Relaxed point defects in PbMg7S8 (F-43m)

Each is one defect in a periodic cell, named by the atoms that it adds and removes. Nearby atoms may have rearranged, and its site needn't be the most stable one. Unless it was free, the lattice is the bulk crystal's, which may come from another functional.

One S vacancy (Mg28Pb4S31, charge +2), relaxed in r2SCAN:
63
Lattice="0 11.5685 0 -11.5685 0 0 0 0 11.5685" pbc="T T T"
Pb -5.727 5.844 0.079
Pb -11.243 0.326 0.328
S -4.346 1.416 1.417
S -1.511 4.349 1.398
S -10.152 7.221 1.419
S -7.221 10.061 1.398
S -1.394 10.174 1.408
S -7.461 4.101 1.521
S -4.075 7.493 1.585
Mg -5.799 2.845 2.833
Mg -8.723 5.762 2.83
Mg -0.027 8.658 2.842
Mg -2.911 11.541 2.841
Mg -2.927 5.807 2.896
Mg -5.764 8.64 2.895
Mg -0.379 3.122 3.116
Mg -8.441 11.193 3.122
S -7.47 1.546 4.079
S -10.014 4.075 4.062
S -1.564 7.344 4.224
S -4.221 9.999 4.218
S -1.51 1.4 4.341
S -4.369 4.3 4.294
S -7.273 7.198 4.293
S -10.169 10.064 4.341
Mg -8.724 2.841 5.749
Pb -5.748 0.085 5.822
Mg -2.933 2.892 5.8
Pb -11.472 5.809 5.81
Mg -5.811 5.759 5.758
Mg -8.682 8.634 5.798
Mg -2.908 8.659 5.805
Mg -0.024 11.548 5.797
S -10.147 1.424 7.213
S -7.275 4.296 7.196
S -4.368 7.204 7.209
S -1.46 10.112 7.228
S -1.569 4.209 7.349
S -7.37 9.994 7.351
S -4.09 1.578 7.477
S -10.001 7.474 7.472
Mg -5.768 2.891 8.633
Mg -8.681 5.803 8.632
Mg -0.023 2.837 8.658
Mg -2.909 5.796 8.66
Mg -5.778 8.66 8.661
Mg -0.067 8.749 8.745
Mg -8.734 11.547 8.659
Mg -2.82 11.506 8.747
S -4.221 4.204 10
S -7.37 7.348 10
S -7.224 1.399 10.057
S -10.171 4.346 10.058
S -1.46 7.229 10.105
S -4.341 10.11 10.104
S -1.389 1.409 10.18
S -10.162 10.179 10.179
Mg -8.444 3.126 11.184
Mg -2.907 2.838 11.545
Mg -0.025 5.803 11.544
Mg -8.733 8.662 11.547
Mg -2.819 8.752 11.496
Mg -5.767 11.546 11.542

One S vacancy (Mg28Pb4S31, charge -1, atomic moments summing to 0.4 μB), relaxed in r2SCAN:
63
Lattice="0 11.5685 0 -11.5685 0 0 0 0 11.5685" pbc="T T T"
Mg -2.918 2.902 0.03
Mg -0.006 5.75 0.012
Mg -5.803 11.558 0.01
Pb -11.015 0.671 0.103
Pb -5.825 5.733 0.149
Mg -8.678 8.664 0.069
S -1.394 10.14 1.37
S -4.363 1.441 1.456
S -1.382 4.241 1.471
S -10.126 7.184 1.469
S -7.296 10.18 1.486
S -7.566 3.985 1.559
S -4.134 7.416 1.556
Mg -8.967 0.173 2.803
Mg -11.404 2.552 2.808
Mg -2.85 5.752 2.85
Mg -0.021 8.743 2.806
Mg -2.799 11.537 2.784
Mg -5.865 2.822 2.883
Mg -8.738 5.68 2.884
Mg -5.796 8.698 2.855
S -4.15 9.975 4.131
S -7.435 1.516 4.225
S -10.034 4.073 4.194
S -1.572 7.373 4.161
S -4.376 4.325 4.269
S -7.261 7.2 4.283
S -1.474 1.396 4.351
S -10.158 10.099 4.351
Mg -2.887 2.902 5.723
Mg -5.799 5.78 5.744
Mg -8.708 2.845 5.825
Pb -11.502 5.821 5.756
Mg -8.684 8.687 5.765
Mg -2.881 8.676 5.764
Pb -5.755 11.545 5.768
Mg -0.03 11.535 5.799
S -7.246 4.347 7.221
S -4.353 7.237 7.201
S -10.157 1.412 7.268
S -1.585 4.241 7.32
S -1.472 10.099 7.271
S -4.172 1.618 7.356
S -9.959 7.449 7.448
S -7.385 9.98 7.392
Mg -2.895 0.011 8.716
Mg -5.759 2.923 8.658
Mg -0.045 2.867 8.703
Mg -8.661 5.815 8.697
Mg -2.899 5.815 8.669
Mg -5.779 8.668 8.694
Mg -0.001 8.727 8.781
Mg -8.734 11.541 8.758
S -7.156 1.424 10.044
S -1.641 1.603 10.035
S -4.242 4.281 10.023
S -10.144 4.374 10.061
S -1.448 7.21 10.128
S -7.306 7.332 10.068
S -4.35 10.117 10.121
S -10.029 10.013 10.165
Mg -8.775 2.748 11.405
Mg -2.81 8.751 11.554

One S vacancy (Mg28Pb4S31, charge -3, atomic moments summing to 0.4 μB), relaxed in r2SCAN:
63
Lattice="0 11.5685 0 -11.5685 0 0 0 0 11.5685" pbc="T T T"
Pb -10.53 1.097 1.106
S -4.332 1.436 1.437
S -1.584 4.442 1.407
S -10.135 7.218 1.43
S -7.142 10.03 1.432
S -1.43 10.114 1.351
S -7.438 4.148 1.508
S -4.211 7.378 1.499
Mg -0.195 2.828 2.786
Mg -5.833 2.853 2.83
Mg -8.732 5.734 2.843
Mg -0.017 8.801 2.759
Mg -8.778 11.422 2.792
Mg -2.738 11.54 2.752
Mg -2.949 5.834 2.867
Mg -5.754 8.638 2.866
S -1.567 7.389 4.135
S -4.128 9.963 4.119
S -7.421 1.547 4.155
S -10.081 4.171 4.162
S -4.383 4.334 4.312
S -7.249 7.205 4.321
S -1.564 1.432 4.423
S -10.138 10.015 4.425
Mg -8.737 2.859 5.739
Pb -5.81 11.502 5.72
Mg -0.01 0 5.763
Mg -2.953 2.869 5.801
Mg -5.81 5.773 5.767
Pb -0.031 5.785 5.797
Mg -8.683 8.652 5.824
Mg -2.871 8.67 5.753
S -10.125 1.431 7.225
S -7.252 4.331 7.205
S -4.344 7.212 7.224
S -1.462 10.094 7.205
S -4.238 1.497 7.335
S -1.59 4.116 7.386
S -10.016 7.391 7.395
S -7.41 9.992 7.426
Mg -5.765 2.863 8.634
Mg -2.88 5.735 8.678
Mg -8.681 5.829 8.66
Mg -5.805 8.675 8.701
Mg -2.832 11.567 8.719
Mg -0.029 2.752 8.792
Mg -11.556 8.761 8.757
Mg -8.799 11.542 8.817
S -7.156 1.434 10.026
S -4.13 4.085 9.958
S -10.163 4.427 9.996
S -7.406 7.398 10.03
S -1.447 1.341 10.092
S -1.477 7.219 10.078
S -10.189 10.118 10.134
S -4.351 10.107 10.094
Mg -8.817 2.792 11.416
Mg -2.74 2.736 11.534
Pb -5.771 5.719 11.519
Mg -0.02 5.777 11.545
Mg -5.791 0.001 11.554
Mg -8.796 8.802 11.552
Mg -2.814 8.753 11.556

One Mg vacancy (Mg27Pb4S32, charge -1, atomic moments summing to 0.7 μB), relaxed in r2SCAN:
63
Lattice="0 11.5685 0 -11.5685 0 0 0 0 11.5685" pbc="T T T"
Mg -5.8 0.014 0.021
Mg -0.015 5.797 0.021
Mg -2.882 2.88 0.05
Mg -8.661 8.657 0.054
S -4.342 1.432 1.46
S -7.337 4.216 1.542
S -1.457 4.361 1.458
S -10.147 7.234 1.459
S -7.26 10.165 1.459
S -10.021 1.595 1.566
S -4.242 7.391 1.567
S -1.565 9.999 1.562
Mg -8.697 0.023 2.911
Mg -2.886 0.007 2.891
Mg -5.729 2.943 2.934
Mg -0.054 2.886 2.889
Mg -8.636 5.819 2.908
Mg -2.945 5.778 2.939
Mg -5.881 8.638 2.914
Mg -11.55 8.694 2.911
S -7.354 1.585 4.244
S -9.93 4.105 4.158
S -1.575 7.399 4.239
S -4.158 9.911 4.169
S -1.453 1.429 4.346
S -4.252 4.272 4.255
S -7.355 7.322 4.251
S -10.148 10.166 4.348
Mg -2.933 2.936 5.727
Pb -11.521 5.745 5.7
Mg -8.667 8.661 5.725
Pb -5.735 11.534 5.708
Mg -0.014 0.013 5.806
Mg -8.641 2.91 5.888
Mg -2.912 8.642 5.893
S -10.142 1.429 7.261
S -4.248 1.558 7.335
S -1.534 4.217 7.331
S -10.036 7.357 7.336
S -7.323 10.019 7.323
S -1.45 10.161 7.263
S -7.349 4.266 7.359
S -4.246 7.324 7.364
Mg -5.871 2.903 8.64
Mg -2.903 5.818 8.641
Mg -8.658 0.007 8.663
Mg -2.911 0.013 8.696
Mg -11.546 2.909 8.691
Mg -8.665 5.766 8.672
Mg -5.73 8.659 8.673
Mg -0.049 8.654 8.664
S -4.134 4.09 9.916
S -9.91 9.882 9.91
S -1.559 1.58 10.02
S -7.344 7.364 10.036
S -7.254 1.428 10.145
S -1.452 7.232 10.149
S -10.152 4.362 10.151
S -4.35 10.166 10.15
Mg -8.687 2.913 11.545
Pb -5.705 5.732 11.497
Mg -2.913 8.689 11.549
Pb -11.496 11.508 11.499

One Pb vacancy (Mg28Pb3S32, charge -2), relaxed in r2SCAN:
63
Lattice="0 11.5685 0 -11.5685 0 0 0 0 11.5685" pbc="T T T"
Mg -8.795 2.777 0.027
Mg -2.772 8.796 0.032
S -10.18 1.391 1.375
S -4.337 1.448 1.444
S -1.449 4.34 1.442
S -10.122 7.232 1.442
S -7.229 10.122 1.443
S -1.388 10.179 1.383
S -7.398 4.172 1.551
S -4.165 7.403 1.564
Mg -8.801 0.037 2.759
Mg -11.533 2.77 2.76
Mg -0.036 8.797 2.769
Mg -2.771 11.531 2.767
Mg -5.791 2.874 2.863
Mg -8.695 5.78 2.862
Mg -2.872 5.788 2.869
Mg -5.781 8.696 2.867
S -7.413 1.568 4.147
S -10.004 4.16 4.148
S -1.565 7.401 4.162
S -4.164 10 4.161
S -1.447 1.449 4.332
S -4.335 4.332 4.33
S -7.237 7.235 4.33
S -10.12 10.122 4.332
Pb -5.779 0.015 5.769
Mg 0 0.001 5.778
Mg -8.697 2.873 5.768
Mg -2.87 2.871 5.785
Pb -11.558 5.793 5.775
Mg -5.786 5.784 5.78
Mg -8.697 8.7 5.786
Mg -2.871 8.696 5.777
S -10.12 1.451 7.221
S -7.236 4.333 7.231
S -4.334 7.234 7.232
S -1.448 10.122 7.225
S -4.158 1.562 7.404
S -1.56 4.167 7.395
S -10.005 7.413 7.404
S -7.398 10.012 7.394
Mg -5.775 2.871 8.69
Mg -8.697 5.796 8.69
Mg -2.869 5.778 8.691
Mg -5.791 8.7 8.69
Mg -2.769 0.036 8.795
Mg -0.034 2.773 8.791
Mg -11.533 8.802 8.794
Mg -8.795 11.537 8.79
S -4.156 4.157 9.997
S -7.411 7.414 9.998
S -7.227 1.45 10.115
S -10.12 4.343 10.113
S -1.448 7.232 10.115
S -4.338 10.12 10.116
S -1.384 1.388 10.175
S -10.179 10.186 10.174
Mg -2.767 2.769 11.527
Pb -5.778 5.794 11.55
Mg -8.799 8.802 11.528
Mg -5.782 0.001 11.562
Mg 0 5.786 11.562

One interstitial S atom (Mg28Pb4S33, charge -2), loosely relaxed in r2SCAN:
65
Lattice="0 11.5685 0 -11.5685 0 0 0 0 11.5685" pbc="T T T"
Pb -0.026 0.103 0.026
Pb -5.693 5.732 0.001
Mg -0.011 5.908 0.006
Mg -2.828 2.834 0.066
S -4.704 1.466 1.443
S -1.517 1.561 1.515
S -1.475 4.726 1.469
S -10.07 7.259 1.476
S -1.529 9.806 1.521
S -7.277 10.072 1.463
S -9.757 1.573 1.597
S -7.391 4.289 1.581
S -4.283 7.44 1.589
Mg -2.805 0.096 2.796
Mg -0.065 2.825 2.83
Mg -5.881 2.924 2.926
Mg -8.694 5.807 2.915
Mg -2.934 5.921 2.927
Mg -11.549 8.665 2.904
Mg -5.811 8.727 2.914
Mg -8.637 11.549 2.933
S -9.945 4.121 4.142
S -4.126 10.009 4.115
S -7.367 1.572 4.306
S -1.598 7.442 4.274
S -4.362 4.378 4.359
S -7.243 7.255 4.36
S -10.124 10.125 4.386
S -1.449 1.466 4.702
Pb -0.007 5.734 5.682
Mg -8.692 2.896 5.821
Mg -5.799 5.799 5.795
Mg -8.705 8.666 5.801
Mg -2.921 8.73 5.802
Pb -5.741 11.521 5.751
Mg -0.002 0.002 5.907
Mg -2.924 2.93 5.88
S -7.249 4.363 7.246
S -4.365 7.256 7.236
S -10.068 1.456 7.28
S -10.02 7.296 7.327
S -1.471 10.073 7.271
S -4.304 1.586 7.37
S -1.575 4.297 7.386
S -7.373 9.953 7.366
Mg -11.558 2.917 8.644
Mg -2.936 11.555 8.633
Mg -5.824 2.901 8.693
Mg -8.697 5.779 8.693
Mg -2.917 5.811 8.688
Mg -5.805 8.668 8.698
Mg 0 8.652 8.663
Mg -8.693 11.527 8.69
S -1.596 1.576 9.753
S -4.143 4.127 9.943
S -9.91 9.848 9.902
S -7.332 7.299 10.012
S -7.284 1.458 10.066
S -10.137 4.371 10.137
S -1.479 7.261 10.065
S -4.391 10.128 10.117
Mg -2.911 8.664 11.541
Mg -5.911 0.003 11.566
Mg -8.648 2.915 11.559
Mg -8.67 8.652 11.562

One interstitial S atom (Mg28Pb4S33, charge -1, atomic moments summing to 0.7 μB), loosely relaxed in r2SCAN:
65
Lattice="0 11.5685 0 -11.5685 0 0 0 0 11.5685" pbc="T T T"
Mg -5.891 0.015 0.012
Pb -0.034 0.088 0.034
Mg -0.027 5.881 0.024
Mg -2.825 2.816 0.07
Mg -8.708 8.693 0.068
S -9.76 1.524 1.52
S -4.655 1.469 1.467
S -1.492 1.499 1.489
S -7.327 4.31 1.544
S -1.488 4.658 1.487
S -10.084 7.238 1.491
S -1.479 9.772 1.473
S -7.264 10.091 1.484
S -4.31 7.372 1.558
Mg -2.809 0.056 2.803
Mg -0.072 2.814 2.823
Mg -5.85 2.939 2.934
Mg -8.671 5.793 2.903
Mg -2.941 5.89 2.936
Mg -11.537 8.637 2.932
Mg -5.818 8.689 2.906
Mg -8.623 11.558 2.95
S -9.921 4.059 4.077
S -4.084 9.934 4.075
S -7.333 1.571 4.31
S -1.566 7.375 4.303
S -4.378 4.395 4.374
S -7.273 7.264 4.377
S -10.136 10.143 4.376
S -1.473 1.469 4.652
Pb -11.456 5.743 5.693
Pb -5.726 11.469 5.73
Mg -8.673 2.896 5.818
Mg -2.936 2.942 5.848
Mg -5.821 5.817 5.816
Mg -8.723 8.703 5.819
Mg -2.914 8.691 5.812
Mg -0.016 0.015 5.887
S -10.08 1.469 7.26
S -4.31 1.581 7.336
S -1.545 4.315 7.324
S -7.278 4.388 7.275
S -4.383 7.265 7.269
S -1.49 10.091 7.259
S -10.044 7.401 7.408
S -7.416 9.995 7.409
Mg -11.54 2.943 8.619
Mg -2.954 11.561 8.618
Mg -8.709 0.02 8.705
Mg -5.821 2.9 8.674
Mg -8.724 5.826 8.719
Mg -2.906 5.796 8.667
Mg -5.825 8.705 8.717
Mg -0.073 8.693 8.703
S -1.522 1.525 9.756
S -4.08 4.065 9.921
S -7.414 7.404 10.037
S -10.02 9.975 10.015
S -7.265 1.469 10.076
S -10.146 4.376 10.143
S -1.494 7.239 10.081
S -4.381 10.145 10.13
Mg -8.624 2.941 11.538
Pb -5.703 5.743 11.452
Mg -2.939 8.637 11.531

One interstitial Mg atom (Mg29Pb4S32, charge +2), loosely relaxed in r2SCAN:
65
Lattice="0 11.5685 0 -11.5685 0 0 0 0 11.5685" pbc="T T T"
Mg -5.765 0.018 0.017
Pb -0.052 0.06 0.045
Mg -8.677 2.886 0.018
Mg -2.893 2.892 0.037
Mg -0.02 5.763 0.02
Mg -2.889 8.68 0.021
Pb -5.716 5.731 0.058
Mg -8.672 8.669 0.187
S -4.331 1.453 1.451
S -1.456 4.329 1.454
S -10.139 7.211 1.472
S -7.213 10.136 1.469
S -10.009 1.591 1.596
S -7.347 4.179 1.596
S -4.178 7.356 1.607
S -1.596 10.014 1.598
Mg -8.678 0.015 2.887
Mg -2.892 0.042 2.892
Mg -5.746 2.89 2.892
Mg -0.039 2.886 2.887
Mg -2.891 5.747 2.893
Mg -8.675 5.76 2.888
Mg -5.765 8.679 2.893
Mg -0.019 8.679 2.888
S -7.35 1.595 4.178
S -10 4.173 4.176
S -1.601 7.353 4.182
S -4.184 10.007 4.185
S -1.452 1.453 4.332
S -4.33 4.33 4.33
S -7.214 7.211 4.309
S -10.138 10.137 4.311
Mg -8.679 8.67 5.592
Pb -5.719 0.068 5.719
Mg -2.892 2.891 5.746
Pb -0.048 5.728 5.714
Mg -0.018 0.017 5.765
Mg -8.675 2.885 5.761
Mg -5.765 5.764 5.764
Mg -2.89 8.678 5.765
S -10.136 1.467 7.214
S -7.213 4.306 7.209
S -4.309 7.211 7.21
S -1.47 10.138 7.215
S -4.182 1.6 7.35
S -1.596 4.184 7.345
S -7.35 9.99 7.349
S -10.001 7.344 7.356
Mg -2.892 0.017 8.675
Mg -8.675 0.178 8.675
Mg -5.766 2.889 8.674
Mg -0.019 2.888 8.674
Mg -8.678 5.583 8.675
Mg -2.889 5.764 8.674
Mg -8.672 8.664 8.672
Mg -5.592 8.669 8.677
Mg -0.187 8.67 8.674
S -1.604 1.601 10.002
S -4.184 4.181 9.998
S -7.354 7.341 9.995
S -9.993 9.986 9.996
S -7.214 1.467 10.136
S -10.142 4.306 10.141
S -1.473 7.212 10.141
S -4.312 10.137 10.137

One interstitial Pb atom (Mg28Pb5S32, charge +2), relaxed in r2SCAN:
65
Lattice="0 11.5685 0 -11.5685 0 0 0 0 11.5685" pbc="T T T"
Mg -0.019 5.76 0.111
Mg -5.79 11.559 0.057
Mg -8.661 2.88 0.173
Mg -2.903 2.878 0.192
Mg -2.9 8.686 0.173
S -10.042 7.306 1.338
S -7.333 10.016 1.318
S -4.375 1.404 1.554
S -10.185 1.578 1.562
S -1.447 4.334 1.589
S -4.205 7.165 1.565
S -7.262 4.256 1.661
S -1.521 10.086 1.655
Mg -8.795 0.008 2.679
Mg -5.773 8.557 2.684
Mg -8.654 5.9 2.903
Mg -11.449 8.696 2.9
Mg -2.906 0.009 2.98
Mg -5.771 2.867 2.984
Mg -0.047 2.892 3.023
Mg -2.888 5.733 3.023
S -7.435 1.364 4.174
S -9.882 4.237 4.196
S -1.544 7.47 4.194
S -4.406 9.915 4.171
S -7.162 7.345 4.341
S -10.007 10.19 4.338
S -1.515 1.47 4.51
S -4.311 4.266 4.509
Mg -7.595 9.761 4.942
Pb -5.149 0.629 5.537
Pb -0.451 5.328 5.567
Mg -11.557 0.012 5.845
Mg -8.668 2.831 5.75
Mg -5.769 5.792 5.845
Mg -2.947 8.682 5.753
Mg -2.877 2.904 6.118
S -6.739 10.61 7.108
S -7.214 4.225 7.229
Pb -8.944 8.408 7.178
S -1.553 10.135 7.232
S -10.148 1.52 7.257
S -4.259 7.2 7.257
S -10.759 6.589 7.575
S -4.124 1.656 7.84
S -1.647 4.135 7.791
Mg -8.511 0.197 8.516
Mg -5.583 8.836 8.516
Mg -8.845 5.404 8.646
Mg -0.374 8.504 8.649
Mg -11.553 2.799 8.913
Mg -5.847 2.94 8.901
Mg -2.983 5.797 8.915
Mg -2.84 11.502 8.903
S -7.515 7.432 9.317
S -9.916 9.834 9.323
S -7.292 1.439 10.258
S -1.466 1.406 10.333
S -10.116 4.237 10.34
S -4.377 4.314 10.335
S -1.541 7.232 10.34
S -4.342 10.057 10.259
Mg -8.71 8.636 11.221
Pb -6.032 5.988 11.548
Pb -11.365 11.325 11.549

One interstitial Pb atom (Mg28Pb5S32, charge +1, atomic moments summing to 0.4 μB), loosely relaxed in r2SCAN:
65
Lattice="0 11.5685 0 -11.5685 0 0 0 0 11.5685" pbc="T T T"
Mg -0.016 5.764 0.085
Mg -5.792 11.557 0.057
Mg -8.69 2.868 0.193
Mg -2.913 2.864 0.16
Mg -2.912 8.66 0.19
S -10.048 7.3 1.348
S -7.33 10.022 1.319
S -4.382 1.398 1.549
S -1.464 4.317 1.504
S -10.232 1.579 1.589
S -4.205 7.119 1.584
S -7.282 4.228 1.672
S -1.551 10.069 1.665
Mg -5.788 8.525 2.688
Mg -8.827 11.564 2.689
Mg -8.669 5.878 2.928
Mg -11.472 8.681 2.924
Mg -5.83 2.817 2.982
Mg -2.961 11.519 2.98
Mg -0.154 2.911 3.068
Mg -2.874 5.628 3.062
S -9.871 4.156 4.133
S -1.632 7.482 4.123
S -7.438 1.287 4.21
S -4.491 9.911 4.207
S -7.186 7.351 4.342
S -10.001 10.162 4.341
S -1.554 1.349 4.49
S -4.431 4.226 4.49
Mg -7.529 9.824 4.994
Pb -0.513 5.275 5.388
Pb -5.086 0.692 5.556
Mg -8.684 2.82 5.746
Mg -2.961 8.665 5.744
Mg -5.808 5.791 5.835
Mg -11.558 11.54 5.835
Mg -2.761 3.019 6.008
S -6.652 10.696 7.148
S -7.233 4.225 7.241
Pb -8.908 8.439 7.224
S -1.555 10.114 7.24
S -10.154 1.5 7.254
S -4.279 7.195 7.254
S -10.676 6.669 7.647
S -4.035 1.743 7.799
S -1.587 4.192 7.774
Mg -8.485 0.224 8.528
Mg -5.555 8.863 8.529
Mg -8.827 5.464 8.678
Mg -0.315 8.518 8.676
Mg -11.541 2.829 8.892
Mg -5.824 2.946 8.875
Mg -2.952 5.805 8.893
Mg -2.832 11.524 8.875
S -7.445 7.472 9.377
S -9.877 9.901 9.374
S -1.46 1.418 10.313
S -7.268 1.468 10.27
S -10.099 4.24 10.341
S -4.359 4.316 10.313
S -1.54 7.249 10.34
S -4.312 10.083 10.269
Mg -8.702 8.647 11.235
Pb -6.036 5.954 11.564
Pb -11.387 11.314 11.564

S in place of one Mg atom (Mg27Pb4S33, charge +2), loosely relaxed in r2SCAN:
64
Lattice="0 11.5685 0 -11.5685 0 0 0 0 11.5685" pbc="T T T"
Pb -5.7 5.861 0.098
Pb -11.253 0.279 0.28
S -1.598 4.508 1.146
S -4.312 1.399 1.403
S -10.119 7.204 1.399
S -7.257 10.094 1.419
S -1.376 10.12 1.425
S -7.411 4.088 1.538
S -4.039 7.493 1.65
S -10.487 2.506 2.543
S -0.953 2.612 2.646
Mg -5.738 2.83 2.833
Mg -8.681 5.755 2.795
Mg -2.924 11.452 2.838
Mg -2.836 5.774 2.899
Mg -11.556 8.621 2.852
Mg -5.803 8.633 2.894
Mg -8.543 11.311 3.08
S -10.052 4.011 4.026
S -7.403 1.541 4.111
S -4.236 9.922 4.234
S -4.307 4.285 4.284
S -7.282 7.159 4.299
S -1.436 7.247 4.337
S -10.138 10.03 4.344
S -1.616 1.143 4.514
Mg -5.776 5.736 5.73
Pb -5.655 0.106 5.822
Mg -8.674 2.799 5.77
Mg -2.845 2.912 5.787
Pb -11.278 5.788 5.787
Mg -8.64 8.647 5.794
Mg -2.886 8.623 5.814
Mg -11.544 11.447 5.847
S -10.127 1.407 7.204
S -7.28 4.314 7.165
S -4.366 7.193 7.193
S -1.489 10.091 7.249
S -1.44 4.343 7.256
S -7.31 10.023 7.317
S -4.042 1.669 7.52
S -10.029 7.492 7.467
Mg -11.559 2.857 8.628
Mg -5.804 2.916 8.645
Mg -8.649 5.818 8.629
Mg -2.894 5.819 8.635
Mg -5.749 8.667 8.648
Mg -0.093 8.762 8.748
Mg -8.705 11.536 8.656
Mg -2.826 11.525 8.748
S -4.253 4.259 9.963
S -10.133 4.359 10.018
S -7.33 7.352 9.988
S -7.252 1.42 10.085
S -1.376 1.434 10.134
S -1.477 7.257 10.079
S -10.128 10.121 10.107
S -4.34 10.116 10.114
Mg -8.536 3.086 11.284
Mg -11.546 5.849 11.445
Mg -2.923 2.849 11.468
Mg -8.711 8.67 11.526
Mg -2.828 8.738 11.513
Mg -5.783 11.55 11.548

S in place of one Mg atom (Mg27Pb4S33, charge -2), loosely relaxed in r2SCAN:
64
Lattice="0 11.5685 0 -11.5685 0 0 0 0 11.5685" pbc="T T T"
Pb -5.856 5.91 0.003
Mg -8.815 8.951 0.036
S -9.935 0.02 0.066
Mg -5.745 0.127 0.112
Mg -8.655 2.945 0.076
Mg -0.022 5.896 0.123
Mg -2.945 8.763 0.108
Mg -2.791 3.078 0.203
S -4.283 1.564 1.545
S -1.475 4.592 1.55
S -10.074 7.361 1.538
S -7.158 10.188 1.528
S -9.936 1.494 1.577
S -7.27 4.222 1.649
S -4.264 7.448 1.643
S -1.551 10.104 1.675
Mg -8.593 0.036 3.027
Mg -2.769 0.202 3.007
Mg -5.711 2.948 3.045
Mg -8.591 5.865 2.964
Mg -2.889 5.947 2.953
Mg -11.533 8.797 2.984
Mg -5.787 8.772 2.975
S -9.574 4.084 4.201
S -4.14 10.071 4.157
S -1.502 7.464 4.321
S -7.156 1.485 4.433
S -7.212 7.35 4.42
S -10.124 10.233 4.446
S -4.323 4.478 4.458
S -1.525 1.551 4.591
Pb -0.325 4.973 4.982
Mg -2.901 8.765 5.796
Mg -0.035 0.143 5.879
Mg -2.905 2.994 5.944
Mg -5.803 5.89 5.875
Mg -8.849 8.62 5.866
Mg -8.538 2.899 5.97
Pb -5.639 11.461 6.01
S -10.318 6.946 6.932
S -4.36 7.36 7.309
S -1.54 10.217 7.277
S -10.109 1.535 7.393
S -7.205 4.463 7.374
S -7.541 10.023 7.415
S -4.269 1.778 7.512
S -1.507 4.351 7.468
Mg -0.171 8.376 8.329
Mg -8.848 5.902 8.622
Mg -2.908 5.868 8.738
Mg -5.894 8.771 8.724
Mg -2.943 0.186 8.755
Mg -11.54 3.018 8.808
Mg -5.798 3.062 8.836
Mg -8.811 0.041 8.93
S -10.062 9.579 9.559
S -7.518 7.475 9.98
S -1.565 1.735 10.127
S -4.172 4.318 10.125
S -7.171 1.542 10.186
S -10.099 4.448 10.245
S -1.504 7.307 10.177
S -4.386 10.218 10.173
Pb -0.666 10.791 10.752

S in place of one Mg atom (Mg27Pb4S33, charge +1, atomic moments summing to 0.7 μB), loosely relaxed in r2SCAN:
64
Lattice="0 11.5685 0 -11.5685 0 0 0 0 11.5685" pbc="T T T"
Mg -8.712 2.986 0.036
Pb -5.761 5.83 0.001
Mg -5.819 11.559 0
Pb -11.372 0.234 0.223
S -1.542 4.416 1.165
S -4.331 1.411 1.418
S -10.098 7.213 1.412
S -1.457 10.034 1.417
S -7.316 10.168 1.459
S -7.355 4.217 1.622
S -4.119 7.393 1.597
S -10.038 2.222 2.224
S -0.536 2.486 2.476
Mg -2.852 5.711 2.849
Mg -11.532 8.658 2.817
Mg -2.889 11.48 2.805
Mg -5.74 2.868 2.875
Mg -5.815 8.672 2.851
Mg -8.715 0.02 2.981
Mg -8.704 5.808 2.953
S -4.193 9.921 4.15
S -7.39 1.632 4.197
S -1.521 7.308 4.177
S -4.281 4.292 4.318
S -7.196 7.235 4.33
S -10.122 10.074 4.316
S -1.542 1.181 4.432
S -10.062 4.428 4.426
Pb -5.707 0.056 5.75
Mg -2.851 2.847 5.765
Mg -8.711 2.951 5.805
Mg -5.757 5.753 5.757
Mg -2.895 8.635 5.756
Mg -8.611 8.688 5.757
Mg -11.529 11.475 5.829
Pb -11.529 5.899 5.87
S -10.108 1.42 7.21
S -7.198 4.32 7.234
S -4.331 7.209 7.207
S -1.463 10.053 7.213
S -1.505 4.21 7.326
S -7.338 10.042 7.35
S -9.942 7.42 7.415
S -4.129 1.596 7.455
Mg -5.771 8.672 8.642
Mg -8.708 0.002 8.697
Mg -11.532 2.823 8.665
Mg -5.826 2.859 8.697
Mg -8.631 5.744 8.664
Mg -2.898 5.772 8.65
Mg -0.039 8.71 8.703
Mg -2.861 11.482 8.69
S -1.461 1.42 10.034
S -4.218 4.184 9.959
S -7.397 7.399 9.956
S -10.117 10.075 10.048
S -10.115 4.314 10.081
S -1.453 7.221 10.061
S -4.363 10.104 10.12
S -7.317 1.461 10.19
Mg -2.904 2.799 11.477
Mg -11.524 5.829 11.475
Mg -8.724 8.712 11.544
Mg -2.861 8.675 11.497

Mg in place of one S atom (Mg29Pb4S31, charge +2), loosely relaxed in r2SCAN:
64
Lattice="0 11.5685 0 -11.5685 0 0 0 0 11.5685" pbc="T T T"
Pb -5.729 5.841 0.134
Pb -11.284 0.281 0.217
S -4.372 1.41 1.408
S -1.571 4.372 1.389
S -10.164 7.203 1.408
S -7.202 10.004 1.391
S -7.559 4.017 1.494
S -1.448 10.125 1.502
S -4.084 7.489 1.567
Mg -9.149 2.427 2.45
Mg -5.791 2.817 2.83
Mg -8.759 5.783 2.831
Mg -0.439 2.927 2.948
Mg -2.942 5.805 2.905
Mg -5.768 8.63 2.904
Mg -0.061 8.628 2.863
Mg -2.947 11.511 2.862
Mg -8.639 11.133 2.958
S -7.549 1.485 4.046
S -10.092 4.026 4.047
S -4.412 4.292 4.277
S -7.282 7.161 4.276
S -1.594 7.321 4.272
S -4.256 9.982 4.274
S -1.587 1.378 4.384
S -10.193 9.987 4.385
Pb -5.705 0.141 5.81
Mg -8.757 2.82 5.801
Mg -2.939 2.93 5.795
Mg -5.819 5.754 5.752
Pb -11.437 5.867 5.805
Mg -8.642 8.632 5.796
Mg -2.911 8.664 5.843
Mg -0.055 11.519 5.787
S -10.173 1.4 7.213
S -7.287 4.285 7.166
S -4.377 7.196 7.193
S -1.567 4.316 7.285
S -7.254 10.007 7.282
S -1.467 10.106 7.258
S -4.085 1.613 7.485
S -9.958 7.483 7.483
Mg -5.772 2.922 8.634
Mg -0.067 2.884 8.609
Mg -8.648 5.801 8.635
Mg -8.687 11.505 8.606
Mg -2.909 5.849 8.662
Mg -5.723 8.665 8.662
Mg -0.027 8.752 8.752
Mg -2.817 11.544 8.755
S -7.2 1.387 9.997
S -4.276 4.307 10
S -10.186 4.375 9.997
S -7.261 7.294 10.002
S -1.495 1.554 10.088
S -1.454 7.251 10.105
S -10.012 10.071 10.082
S -4.323 10.12 10.106
Mg -8.61 2.965 11.123
Mg -2.963 2.884 11.515
Mg -0.048 5.783 11.526
Mg -8.686 8.607 11.515
Mg -2.801 8.772 11.515
Mg -5.791 11.526 11.526
